Relaxed structures from a DFT study of these cases:
- an O vacancy with added S near the interface of amorphous Al2O3 on amorphous In3GaZn2O8
- an O vacancy near the interface of amorphous Al2O3 on amorphous In3GaZn2O8

They can include metastable forms and reference structures, such as a clean host or a free molecule. Learned potentials proposed many of the starting structures, and made any amorphous part.

A periodic cell (Al52Ga10In30O157SZn20, charge +2), relaxed in r2SCAN:
270
Lattice="11 0 0 0 11 0 0 0 26.1985" pbc="T T T"
O 7.537 9.48 0.25
O 0.324 10.063 0.217
In 8.238 3.521 0.401
In 2.546 3.736 0.644
O 5.54 7.16 0.636
Zn 6.941 0.246 0.806
Zn 3.602 0.322 0.768
O 9.219 5.175 1.037
Ga 5.726 5.268 1.055
In 3.462 7.44 1.108
In 9.395 9.111 1.068
O 5.971 3.195 1.161
O 1.312 7.728 1.18
O 3.845 5.21 1.421
In 0.082 6.025 1.423
Zn 0.043 2.424 1.624
O 9.179 2.228 1.703
O 3.269 9.659 1.734
O 3.293 2.027 1.908
Zn 1.333 9.71 1.958
O 1.039 3.963 2.295
O 5.844 0.105 2.428
O 9.431 7.497 2.404
O 0.854 0.776 2.553
O 8.846 10.521 2.562
Zn 8.442 5.737 2.726
In 5.321 2.118 2.788
O 6.511 5.619 2.774
O 3.945 7.242 3.18
Ga 2.327 1.529 3.446
Zn 4.09 5.167 3.408
Ga 10.317 0.094 3.496
Zn 8.867 2.736 3.513
O 0.544 6.491 3.635
O 0.229 9.433 3.637
In 4.281 9.447 3.551
O 7.158 1.978 3.922
O 9.432 4.503 4.038
Ga 10.181 7.733 4.101
In 7.258 10.688 4.105
O 4.677 3.512 4.228
O 6.132 8.924 4.243
O 3.53 0.355 4.258
In 0.621 4.415 4.344
Zn 2.294 7.107 4.261
O 10.046 1.51 4.596
In 6.361 6.876 4.563
O 2.618 5.279 4.833
O 1.766 2.549 4.88
O 8.511 7.103 4.992
O 2.927 8.698 5.201
Zn 1.158 9.468 5.367
O 8.843 10.155 5.532
In 6.325 2.862 5.617
O 6.817 4.974 5.692
O 10.82 8.077 5.902
Zn 4.309 0.47 6.002
O 6.357 0.505 5.953
In 3.183 3.836 6.115
In 8.921 5.007 6.061
O 5.163 6.936 6.313
In 9.115 1.04 6.426
O 0.068 4.774 6.391
Zn 1.195 1.503 6.463
O 4.529 2.327 6.611
O 8.148 2.954 6.765
In 8.842 8.392 6.764
O 1.298 10.591 6.878
Zn 0.348 6.542 7.065
In 3.831 8.258 7.083
Zn 5.836 5.442 7.318
O 10.651 1.743 7.541
O 4.298 10.304 7.6
O 2.111 2.828 7.677
O 9.31 6.444 7.669
O 1.728 7.739 7.879
O 7.14 8.779 7.882
In 6.398 10.78 7.954
O 4.153 4.674 8.053
Ga 0.911 9.456 8.234
O 8.31 0.557 8.349
In 3.965 2.472 8.652
O 5.932 1.685 8.94
In 7.777 2.76 8.857
In 0.358 3.088 8.871
O 6.821 4.777 8.94
O 10.148 9.202 8.858
O 4.284 8.041 9.203
Zn 8.615 5.598 9.277
O 9.49 3.845 9.666
In 6.487 8.123 9.701
Zn 2.252 7.474 9.79
In 3.918 10.105 9.844
O 1.779 9.621 9.882
O 3.166 1.043 9.97
In 4.775 5.145 10.017
In 9.245 10.972 10.071
O 6.045 10.137 10.229
O 10.789 1.334 10.373
O 1.594 3.67 10.447
O 8.449 7.223 10.417
Ga 10.113 8.051 10.38
O 4.491 3.192 10.633
O 0.48 6.891 10.611
Zn 1.433 0.412 10.663
Zn 5.971 1.612 10.892
O 8.005 1.679 10.873
O 3.139 6.259 11.043
O 5.94 6.554 10.987
Ga 2.897 2.746 11.516
In 9.661 2.653 11.649
O 9.828 9.507 11.577
In 1.295 5.293 11.776
O 3.784 9.503 12.043
Zn 7.626 6.802 12.192
In 4.462 7.455 12.216
O 2.039 1.299 12.315
O 10.535 4.233 12.564
O 5.443 1.165 12.657
Zn 5.627 10.264 12.721
O 2.844 4.073 12.823
O 6.277 8.394 12.77
O 7.346 4.847 12.924
S 5.67 4.388 13.081
O 10.071 1.365 13.369
Ga 9.942 8.986 13.365
O 8.741 7.572 13.61
In 2.479 9.421 13.639
Ga 0.903 1.405 13.72
O 0.646 8.344 13.74
O 3.431 7.354 14.005
Ga 5.943 2.179 14.069
O 1.089 5.644 14.09
Zn 3.367 5.269 14.151
Al 0.016 4.275 14.257
O 7.703 2.605 14.549
Al 7.94 4.35 14.53
O 6.376 10.445 14.648
O 1.362 10.891 14.601
In 7.152 8.524 14.667
O 0.937 2.89 14.777
O 9.402 9.922 14.912
Al 0.789 7.097 15.001
O 9.549 4.704 15.158
In 9.152 1.107 15.267
O 7.29 5.657 15.54
O 3.119 9.353 15.668
O 5.268 1.687 15.78
O 10.309 7.3 15.943
Al 3.671 7.638 15.936
O 4.035 5.759 15.955
O 5.635 7.668 15.977
Al 6.112 0.124 16.237
Al 8.905 6.248 16.224
O 1.959 6.909 16.269
Al 1.892 10.504 16.303
O 2.947 3.539 16.401
Al 9.832 8.976 16.392
Al 5.735 5.843 16.475
Al 1.254 2.675 16.585
O 10.378 2.119 16.703
O 8.164 8.206 16.675
O 7.8 0.425 16.774
Al 2.355 5.194 16.782
O 2.065 1.139 16.868
Al 4.498 2.88 16.935
O 0.615 4.372 17.045
O 0.34 9.746 16.959
O 5.725 4.161 17.224
Al 9.812 3.655 17.443
O 5.519 9.872 17.356
Al 6.528 8.261 17.531
O 8.893 5.22 17.666
O 8.055 2.919 17.829
O 3.883 7.781 17.895
O 6.566 6.407 18.033
Al 7.244 4.462 18.166
O 2.627 10.258 18.182
Al 7.915 1.257 18.352
O 4.239 1.973 18.402
Al 4.135 9.441 18.38
O 2.537 5.342 18.515
Al 2.547 1.143 18.713
Al 0.858 9.65 18.7
O 1.432 2.61 18.762
Al 2.719 7.005 18.997
O 6.483 0.626 19.174
O 10.215 3.523 19.221
Al 1.102 4.408 19.164
O 1.334 8.038 19.195
O 10.144 9.128 19.245
O 9.342 0.896 19.344
O 6.819 8.584 19.256
O 0.827 0.247 19.545
Al 10.893 1.873 19.538
O 0.027 5.798 19.472
Al 7.191 6.845 19.752
O 7.477 4.776 19.912
Al 10.653 7.479 19.938
Al 5.08 1.577 19.965
Al 9.413 5.087 19.971
O 8.905 6.863 20.063
O 4.529 9.407 20.157
Al 6.373 10.034 20.327
Al 9.463 10.375 20.267
O 3.352 0.929 20.392
O 3.423 6.823 20.59
O 1.825 4.334 20.926
O 5.912 6.437 20.918
O 5.894 2.874 20.963
O 7.967 10.248 21.091
O 0.438 1.931 21.267
O 5.559 0.411 21.392
Al 6.108 4.672 21.351
Al 4.808 7.805 21.352
Al 0.949 0.222 21.483
O 2.076 9.86 21.544
Al 3.784 10.539 21.494
O 9.82 4.673 21.645
O 0.13 7.475 21.648
Al 2.925 5.529 21.675
O 10.412 10.419 21.728
O 6.154 8.837 21.98
Al 1.349 3.117 22.117
O 4.341 4.599 22.222
Al 6.488 1.723 22.311
Al 1.685 8.19 22.412
Al 0.084 5.789 22.549
O 3.598 8.308 22.617
O 8.152 2.31 22.693
Al 7.544 9.605 22.683
O 7.159 4.872 22.848
O 1.859 6.332 22.824
O 2.742 2.43 23.016
Al 8.799 4.115 22.989
O 3.967 10.944 23.302
O 0.996 0.445 23.428
O 0.614 4.071 23.351
Al 10.43 10.015 23.434
Al 4.117 3.42 23.528
O 8.961 8.914 23.485
O 7.01 0.104 23.585
O 5.566 2.413 23.694
O 9.783 5.896 23.788
Al 2.63 0.876 23.895
O 0.728 8.836 23.877
O 4.966 6.445 24.087
Al 4.101 7.91 24.241
Al 8.515 1.51 24.266
Al 6.514 5.771 24.252
Al 9.205 7.389 24.434
Al 5.39 10.806 24.362
O 9.812 0.333 24.572
O 9.317 3.364 24.613
O 5.34 9.104 24.839
O 7.511 7.126 24.858
Al 0.042 3.855 24.98
O 3.978 3.391 25.309
Al 0.505 0.607 25.375
O 2.771 8.032 25.367
O 2.321 0.602 25.566
Al 5.658 2.591 25.6
O 6.558 4.61 25.588
Al 0.984 8.406 25.637
O 7.432 1.79 25.661
O 5.163 0.77 25.839
O 10.235 7.76 25.81
Al 6.506 8.217 25.846
O 0.45 2.336 25.868
O 0.99 4.957 25.986

A periodic cell (Al52Ga10In30O157SZn20, charge +3, net moment 1 μB), relaxed in r2SCAN:
270
Lattice="11 0 0 0 11 0 0 0 26.1985" pbc="T T T"
O 0.33 10.081 0.231
O 7.542 9.488 0.266
In 8.233 3.523 0.425
In 2.555 3.751 0.646
O 5.537 7.162 0.609
Zn 6.933 0.247 0.818
Zn 3.608 0.342 0.78
O 9.231 5.184 1.021
Ga 5.728 5.279 1.045
In 3.471 7.456 1.11
In 9.402 9.132 1.083
O 5.994 3.208 1.167
O 1.326 7.748 1.185
O 3.854 5.22 1.427
In 0.083 6.058 1.421
Zn 0.048 2.457 1.633
O 9.188 2.238 1.729
O 3.277 9.675 1.738
O 3.301 2.046 1.922
Zn 1.344 9.73 1.961
O 1.055 3.984 2.302
O 5.838 0.115 2.447
O 9.434 7.51 2.413
O 0.86 0.811 2.561
O 8.844 10.537 2.587
Zn 8.448 5.751 2.704
In 5.33 2.135 2.793
O 6.518 5.635 2.766
O 3.972 7.258 3.179
Zn 4.107 5.18 3.411
Ga 10.324 0.135 3.485
Ga 2.329 1.558 3.462
Zn 8.873 2.749 3.539
In 4.302 9.477 3.546
O 0.555 6.531 3.639
O 0.222 9.462 3.625
O 7.166 1.98 3.94
O 9.431 4.526 4.019
Ga 10.183 7.764 4.113
In 7.26 10.71 4.13
O 4.681 3.519 4.236
Zn 2.313 7.131 4.244
O 3.509 0.366 4.274
In 0.627 4.455 4.325
O 6.141 8.943 4.264
In 6.372 6.892 4.547
O 10.062 1.521 4.631
O 2.637 5.309 4.84
O 1.759 2.577 4.904
O 8.515 7.134 5.011
O 2.952 8.714 5.196
Zn 1.191 9.506 5.318
In 6.321 2.866 5.625
O 8.797 10.184 5.597
O 6.829 4.977 5.691
O 10.827 8.138 5.912
Zn 4.271 0.486 6.02
O 6.303 0.52 5.967
In 8.934 5.04 6.037
In 3.152 3.847 6.114
O 0.072 4.817 6.346
O 5.19 6.945 6.311
In 9.155 1.056 6.466
Zn 1.167 1.564 6.499
O 4.503 2.354 6.622
O 8.164 2.963 6.765
In 8.829 8.419 6.797
O 1.329 10.639 6.823
Zn 0.369 6.574 7.029
In 3.843 8.246 7.071
Zn 5.857 5.458 7.311
O 4.286 10.303 7.633
O 10.668 1.695 7.674
O 2.099 2.873 7.745
O 9.333 6.473 7.654
O 1.755 7.766 7.859
O 7.144 8.796 7.991
In 6.397 10.788 7.952
O 4.178 4.691 8.106
Ga 0.899 9.475 8.141
O 8.291 0.588 8.374
In 3.999 2.549 8.658
In 7.776 2.783 8.841
O 10.142 9.249 8.789
O 5.918 1.704 8.95
O 6.835 4.815 8.95
In 0.4 3.009 9.053
Zn 8.648 5.615 9.233
O 4.284 7.981 9.209
O 9.505 3.873 9.681
Zn 2.323 7.509 9.781
In 6.505 8.137 9.826
O 1.745 9.708 9.793
In 3.855 10.099 9.785
O 3.196 1.132 10.044
In 4.838 5.23 10.02
In 9.318 0.079 10.069
Ga 10.11 8.1 10.297
O 5.956 10.152 10.277
O 8.484 7.21 10.413
O 10.801 1.444 10.53
O 1.823 3.665 10.535
O 0.51 6.952 10.496
Zn 1.379 0.375 10.715
O 4.649 3.256 10.762
Zn 6.026 1.676 10.928
O 7.986 1.683 10.864
O 3.151 6.213 11.112
O 5.982 6.569 11.132
Ga 3.013 2.514 11.451
O 9.855 9.539 11.518
In 1.278 5.376 11.642
In 9.358 2.932 11.755
O 3.621 9.401 11.916
Zn 7.825 6.396 12.14
Zn 5.461 10.247 12.314
O 2.054 1.216 12.373
In 4.443 7.358 12.404
O 10.794 4.199 12.462
O 5.331 1.111 12.637
O 7.903 4.488 12.57
O 6.103 8.568 12.845
S 5.114 4.179 13.024
O 3.538 3.663 13.057
Ga 9.911 8.907 13.283
O 10.012 1.607 13.451
O 8.622 7.575 13.502
O 0.629 8.281 13.605
In 2.448 9.467 13.629
Ga 0.833 1.398 13.705
O 1.255 5.526 14.058
O 3.262 7.478 14.053
Al 0.04 4.218 14.19
Ga 6.052 1.501 14.253
Al 7.895 4.21 14.296
O 7.585 2.489 14.566
Zn 3.01 4.652 14.596
In 7.123 8.675 14.604
O 1.252 10.88 14.612
O 1.103 2.921 14.719
O 9.393 9.897 14.814
O 6.518 10.715 14.821
Al 0.888 7.069 14.884
O 9.522 4.641 14.958
In 9.12 1.075 15.302
O 7.221 5.568 15.279
O 10.305 7.246 15.732
O 3.091 9.399 15.691
O 4.01 5.774 15.909
Al 8.899 6.15 15.943
Al 3.635 7.648 15.902
O 5.632 7.675 15.912
O 5.25 1.604 15.981
O 1.907 6.918 16.288
Al 9.84 8.912 16.277
Al 1.853 10.515 16.314
O 2.953 3.598 16.387
Al 5.742 5.837 16.353
Al 6.193 0.151 16.547
O 10.395 2.166 16.64
Al 1.23 2.679 16.579
O 8.152 8.224 16.559
O 7.931 0.377 16.919
O 2.051 1.159 16.878
Al 2.261 5.258 16.887
Al 4.511 2.897 16.989
O 0.605 4.388 16.98
O 0.3 9.711 16.954
O 5.738 4.174 17.162
Al 9.811 3.673 17.433
O 5.513 9.787 17.386
O 8.869 5.216 17.451
Al 6.553 8.214 17.486
O 8.07 2.928 17.836
O 6.591 6.389 17.943
O 3.845 7.746 17.888
Al 7.264 4.496 18.088
O 2.606 10.261 18.193
Al 7.947 1.302 18.436
Al 4.099 9.4 18.376
O 4.171 2.068 18.477
O 2.509 5.338 18.589
Al 2.518 1.146 18.744
Al 0.833 9.646 18.707
O 1.412 2.638 18.773
Al 2.715 7.012 19.048
O 6.422 0.648 19.075
O 10.207 3.549 19.218
O 1.327 8.038 19.214
O 6.836 8.548 19.224
Al 1.093 4.406 19.268
O 10.151 9.138 19.3
O 9.342 0.945 19.437
O 0.818 0.267 19.544
O 0.01 5.798 19.485
Al 10.89 1.897 19.575
Al 7.197 6.818 19.716
O 7.503 4.791 19.849
Al 5.055 1.58 19.985
Al 9.409 5.089 20.026
Al 10.646 7.484 19.963
O 8.904 6.858 20.078
O 4.524 9.376 20.148
Al 6.359 9.982 20.31
Al 9.466 10.388 20.297
O 3.339 0.903 20.415
O 3.42 6.815 20.632
O 5.909 6.41 20.877
O 5.919 2.863 20.966
O 1.815 4.344 20.986
O 7.948 10.252 21.068
O 0.45 1.947 21.287
Al 6.108 4.66 21.348
O 5.576 0.393 21.357
Al 4.822 7.777 21.37
Al 0.95 0.231 21.501
O 2.052 9.852 21.544
Al 3.776 10.495 21.503
O 9.834 4.66 21.678
Al 2.934 5.531 21.729
O 0.136 7.459 21.67
O 10.401 10.449 21.758
O 6.172 8.812 21.958
Al 1.35 3.114 22.171
O 4.352 4.583 22.229
Al 6.506 1.697 22.317
Al 1.683 8.199 22.427
Al 0.099 5.791 22.59
O 3.61 8.355 22.611
O 8.163 2.312 22.706
Al 7.545 9.606 22.672
O 7.166 4.878 22.837
O 1.876 6.351 22.87
O 2.752 2.432 23.037
Al 8.797 4.112 23.01
O 3.98 10.953 23.298
O 1.006 0.46 23.437
O 0.625 4.086 23.39
Al 4.135 3.407 23.538
O 8.96 8.924 23.491
Al 10.427 10.027 23.457
O 7.008 0.107 23.567
O 5.577 2.396 23.697
O 9.789 5.9 23.814
Al 2.641 0.874 23.904
O 0.728 8.851 23.888
O 4.983 6.481 24.017
Al 6.518 5.785 24.239
Al 4.112 7.938 24.236
Al 8.536 1.531 24.284
Al 9.211 7.399 24.447
Al 5.398 10.824 24.367
O 9.822 0.346 24.593
O 9.319 3.367 24.632
O 5.357 9.121 24.836
O 7.516 7.132 24.861
Al 0.037 3.879 25.012
O 3.995 3.399 25.317
Al 0.515 0.625 25.391
O 2.784 8.051 25.366
O 2.33 0.611 25.576
Al 5.673 2.599 25.604
O 6.551 4.615 25.574
Al 0.994 8.424 25.645
O 7.441 1.792 25.672
O 10.242 7.777 25.824
Al 6.517 8.23 25.845
O 5.171 0.779 25.851
O 0.461 2.355 25.885
O 0.999 4.979 26.003

A periodic cell (Al52Ga10In30O157SZn20, charge +3, net moment 1 μB), relaxed in r2SCAN:
270
Lattice="11 0 0 0 11 0 0 0 26.1985" pbc="T T T"
O 0.36 10.081 0.21
O 7.548 9.473 0.262
In 8.266 3.511 0.37
In 2.557 3.75 0.635
O 5.561 7.143 0.637
Zn 6.928 0.228 0.827
Zn 3.6 0.343 0.776
O 9.246 5.168 1.022
Ga 5.74 5.251 1.059
In 3.484 7.441 1.105
In 9.407 9.13 1.103
O 5.979 3.186 1.167
O 1.338 7.734 1.181
O 3.86 5.211 1.424
In 0.107 6.032 1.426
Zn 0.07 2.44 1.617
O 9.201 2.266 1.728
O 3.282 9.673 1.728
O 3.304 2.045 1.91
Zn 1.347 9.72 1.955
O 1.043 3.996 2.284
O 9.424 7.497 2.421
O 5.851 0.107 2.453
O 0.864 0.8 2.563
O 8.854 10.563 2.572
Zn 8.457 5.731 2.707
In 5.33 2.124 2.808
O 6.528 5.613 2.777
O 3.973 7.257 3.172
Ga 2.348 1.539 3.45
Zn 4.116 5.183 3.41
Ga 10.334 0.12 3.51
Zn 8.882 2.743 3.545
In 4.312 9.474 3.537
O 0.558 6.519 3.636
O 0.221 9.445 3.612
O 7.171 1.979 3.943
O 9.44 4.519 4.032
Ga 10.176 7.74 4.121
In 7.273 10.703 4.142
O 4.698 3.529 4.24
Zn 2.32 7.124 4.248
O 3.579 0.393 4.262
In 0.636 4.446 4.334
O 6.15 8.941 4.262
O 10.052 1.513 4.64
In 6.391 6.889 4.553
O 2.637 5.298 4.825
O 1.771 2.57 4.866
O 8.519 7.128 5.025
O 2.962 8.723 5.178
Zn 1.186 9.465 5.315
In 6.356 2.878 5.638
O 8.841 10.16 5.571
O 6.841 4.983 5.71
O 10.835 8.108 5.904
Zn 4.338 0.5 6.022
O 6.393 0.526 6.01
In 3.194 3.837 6.091
In 8.946 5.04 6.057
O 5.165 6.933 6.28
Zn 1.187 1.534 6.442
O 0.085 4.799 6.371
In 9.109 1.031 6.473
O 4.556 2.361 6.627
O 8.19 2.97 6.792
In 8.847 8.422 6.831
O 1.317 10.624 6.792
Zn 0.388 6.566 7.054
In 3.862 8.275 7.068
Zn 5.837 5.471 7.314
O 10.687 1.659 7.601
O 4.302 10.333 7.621
O 2.114 2.83 7.651
O 9.35 6.47 7.659
O 1.768 7.785 7.842
O 7.144 8.797 7.997
In 6.409 10.799 8.022
O 4.169 4.7 8.088
Ga 0.887 9.482 8.139
O 8.319 0.602 8.426
In 3.991 2.556 8.665
O 10.139 9.229 8.774
In 7.764 2.8 8.873
In 0.352 3.039 8.924
O 6.827 4.837 8.939
O 5.923 1.715 8.979
Zn 8.633 5.646 9.243
O 4.313 8.032 9.174
O 9.503 3.909 9.674
Zn 2.324 7.565 9.778
In 6.485 8.135 9.843
O 1.739 9.724 9.779
In 3.857 10.123 9.801
O 3.165 1.139 10.019
In 4.829 5.225 10.037
In 9.261 0.118 10.183
O 1.767 3.667 10.299
Ga 10.13 8.101 10.298
O 5.974 10.156 10.287
O 8.486 7.234 10.417
O 10.774 1.492 10.5
O 0.525 6.948 10.496
Zn 1.357 0.419 10.663
O 4.603 3.273 10.735
O 7.981 1.779 10.917
Zn 6.006 1.829 10.985
O 3.19 6.3 11.03
O 5.993 6.553 11.153
Ga 2.939 2.594 11.403
In 1.394 5.307 11.546
O 9.877 9.54 11.537
In 9.436 3.037 11.761
O 3.623 9.399 11.906
Zn 7.826 6.411 12.141
O 2.023 1.231 12.34
Zn 5.433 10.268 12.316
In 4.448 7.286 12.487
O 10.872 4.347 12.578
O 7.991 4.518 12.594
O 5.304 1.157 12.656
O 2.779 3.995 12.666
O 6.069 8.581 12.867
Ga 9.925 8.879 13.303
O 9.988 1.64 13.428
O 8.615 7.578 13.514
S 5.031 4.679 13.606
In 2.436 9.451 13.604
Ga 0.796 1.363 13.666
O 0.614 8.206 13.655
O 3.204 7.521 14.086
Ga 6.047 1.499 14.261
Al 0.066 4.238 14.313
Al 7.862 4.237 14.315
Zn 2.92 3.872 14.483
O 7.553 2.513 14.569
In 7.126 8.67 14.609
O 1.216 10.846 14.579
O 1.304 5.405 14.746
O 1.061 2.829 14.786
O 9.401 9.91 14.81
O 6.536 10.729 14.806
Al 0.904 7.107 15.03
O 9.504 4.577 15.051
In 9.092 1.079 15.279
O 7.26 5.596 15.363
O 3.159 9.487 15.675
O 10.275 7.26 15.824
Al 3.653 7.714 15.911
O 5.643 7.705 15.914
O 5.244 1.611 15.986
O 3.983 5.836 15.969
Al 8.931 6.097 16.007
Al 9.805 8.948 16.303
Al 1.845 10.505 16.275
O 2.953 3.548 16.365
Al 5.714 5.868 16.377
O 1.931 7.143 16.445
Al 6.19 0.153 16.517
Al 2.248 5.322 16.623
O 8.119 8.343 16.602
O 10.35 2.112 16.684
Al 1.177 2.621 16.675
O 7.91 0.402 16.919
O 2.055 1.124 16.873
Al 4.52 2.909 17.001
O 0.296 9.729 16.95
O 0.564 4.322 17.113
O 5.721 4.198 17.191
O 5.523 9.833 17.416
Al 9.765 3.632 17.456
O 8.879 5.214 17.543
Al 6.535 8.247 17.502
O 8.03 2.932 17.86
O 3.936 7.789 17.899
O 6.6 6.41 17.964
Al 7.242 4.513 18.108
O 2.602 10.251 18.223
Al 7.939 1.298 18.444
O 2.498 5.338 18.401
Al 4.113 9.432 18.394
O 4.172 2.056 18.474
Al 2.523 1.115 18.733
O 1.392 2.576 18.743
Al 0.835 9.639 18.692
Al 2.704 6.997 18.894
O 6.438 0.648 19.138
Al 1.097 4.402 19.079
O 10.177 3.516 19.243
O 1.319 8.025 19.205
O 6.832 8.564 19.252
O 10.141 9.124 19.282
O 9.333 0.926 19.448
O 0.026 5.772 19.52
O 0.804 0.235 19.57
Al 10.88 1.879 19.589
Al 7.2 6.835 19.718
O 7.485 4.793 19.875
Al 10.649 7.471 19.902
Al 5.051 1.591 19.98
Al 9.406 5.061 20.017
O 8.917 6.846 20.074
O 4.53 9.406 20.168
Al 6.37 10.005 20.321
Al 9.469 10.368 20.298
O 3.336 0.917 20.418
O 3.429 6.809 20.504
O 1.847 4.291 20.859
O 5.919 6.431 20.893
O 5.901 2.878 20.961
O 7.958 10.239 21.096
O 0.448 1.924 21.299
Al 6.104 4.678 21.333
Al 4.801 7.793 21.305
O 5.564 0.409 21.389
Al 0.955 0.209 21.5
Al 3.796 10.534 21.502
Al 2.937 5.506 21.562
O 0.129 7.455 21.648
O 2.089 9.848 21.564
O 9.785 4.651 21.697
O 10.423 10.393 21.755
O 6.143 8.823 21.977
Al 1.395 3.112 22.099
O 4.334 4.603 22.193
Al 6.463 1.721 22.3
Al 1.718 8.216 22.42
Al 0.064 5.733 22.578
O 3.606 8.246 22.609
O 8.142 2.239 22.689
O 1.834 6.329 22.697
Al 7.543 9.57 22.681
O 7.156 4.839 22.838
O 2.775 2.423 23.006
Al 8.742 3.986 22.966
O 0.668 4.077 23.336
O 3.977 10.92 23.312
O 1.015 0.431 23.446
Al 4.132 3.438 23.527
O 8.969 8.892 23.483
Al 10.437 9.996 23.459
O 7.026 0.07 23.614
O 5.575 2.414 23.694
Al 2.651 0.881 23.9
O 9.89 5.93 23.869
O 0.735 8.807 23.874
O 4.977 6.395 24.104
Al 4.13 7.873 24.237
Al 8.452 1.39 24.259
Al 6.538 5.748 24.255
Al 5.394 10.775 24.38
Al 9.23 7.393 24.472
O 9.815 0.307 24.58
O 9.316 3.375 24.587
O 5.361 9.071 24.836
O 7.53 7.107 24.86
Al 0.033 3.895 24.959
O 3.994 3.399 25.306
O 2.785 8.011 25.349
Al 0.515 0.63 25.372
O 2.333 0.659 25.575
Al 5.664 2.586 25.608
O 6.583 4.586 25.589
Al 1.001 8.412 25.648
O 7.441 1.769 25.675
O 5.17 0.759 25.842
O 10.241 7.798 25.848
O 0.423 2.36 25.856
Al 6.53 8.199 25.856
O 1.011 4.973 25.971
